Relaxed surfaces of EuHfN2 (R-3m)

Miller indices refer to the conventional cell with roughly a = 3.3 Å, c = 17.2 Å. A slab's termination, or an adsorbate's site, needn't be the most stable one. Unless it was free, the lattice is the bulk crystal's, which may come from another functional.

A (0001) slab (4 Eu, 4 Hf and 8 N atoms, net moment 0.6 μB), relaxed in RPBE:
16
Lattice="3.3557 0 0 0 5.8123 0 0 0 26.9851" pbc="T T F"
Eu 0 0.14 7.935
N 1.678 4.949 9.341
N 0 1.85 9.54
Hf 0 3.784 10.505
Hf 1.678 0.975 10.667
N 1.678 2.944 11.767
N 0 5.789 11.887
Eu 0 1.937 13.493
Eu 1.678 4.844 13.493
N 0 3.898 15.098
N 1.678 0.93 15.218
Hf 1.678 2.9 16.318
Hf 0 0.091 16.48
N 0 2.025 17.445
N 1.678 4.738 17.644
Eu 0 3.735 19.051

A (0001) slab with C added as an adsorbate (1 C, 8 Eu, 8 Hf and 16 N atoms, net moment 1.5 μB), relaxed in RPBE with the first 22 atoms held:
33
Lattice="3.3557 5.8123 0 -3.3557 5.8123 0 0 0 26.9851" pbc="T T F"
Eu 0 0.14 6.685
Eu 0 5.952 6.685
N -1.678 4.949 8.091
N 1.678 4.949 8.091
N 0 1.85 8.29
N 0 7.663 8.29
Hf 0 3.784 9.255
Hf 0 9.597 9.255
Hf -1.678 6.787 9.417
Hf 1.678 6.787 9.417
N -1.678 2.944 10.517
N 1.678 2.944 10.517
N 0 5.789 10.637
N 0 11.602 10.637
Eu 0 1.937 12.243
Eu -1.678 4.844 12.243
Eu 1.678 4.844 12.243
Eu 0 7.75 12.243
N 0 3.898 13.848
N 0 9.71 13.848
N -1.678 6.743 13.968
N 1.678 6.743 13.968
Hf -1.599 8.751 15.063
Hf 1.599 8.751 15.063
Hf 0 11.611 15.098
Hf 0 5.881 15.194
N 0 7.891 16.195
N -1.605 4.735 16.319
N 1.605 4.735 16.319
N 0 1.959 16.426
C 0 1.048 17.305
Eu 0 10.014 17.844
Eu 0 3.932 17.911

A (0001) slab (8 Eu, 8 Hf and 16 N atoms, net moment 1.3 μB), relaxed in RPBE with the first 22 atoms held:
32
Lattice="3.3557 5.8123 0 -3.3557 5.8123 0 0 0 26.9851" pbc="T T F"
Eu 0 0.14 6.685
Eu 0 5.952 6.685
N -1.678 4.949 8.091
N 1.678 4.949 8.091
N 0 1.85 8.29
N 0 7.663 8.29
Hf 0 3.784 9.255
Hf 0 9.597 9.255
Hf -1.678 6.787 9.417
Hf 1.678 6.787 9.417
N -1.678 2.944 10.517
N 1.678 2.944 10.517
N 0 5.789 10.637
N 0 11.602 10.637
Eu 0 1.937 12.243
Eu -1.678 4.844 12.243
Eu 1.678 4.844 12.243
Eu 0 7.75 12.243
N 0 3.898 13.848
N 0 9.71 13.848
N -1.678 6.743 13.968
N 1.678 6.743 13.968
Hf -1.678 8.712 15.067
Hf 1.678 8.712 15.067
Hf 0 0.09 15.228
Hf 0 5.902 15.228
N 0 2.024 16.196
N 0 7.837 16.196
N -1.678 4.738 16.393
N 1.678 4.738 16.393
Eu 0 3.737 17.799
Eu 0 9.549 17.799
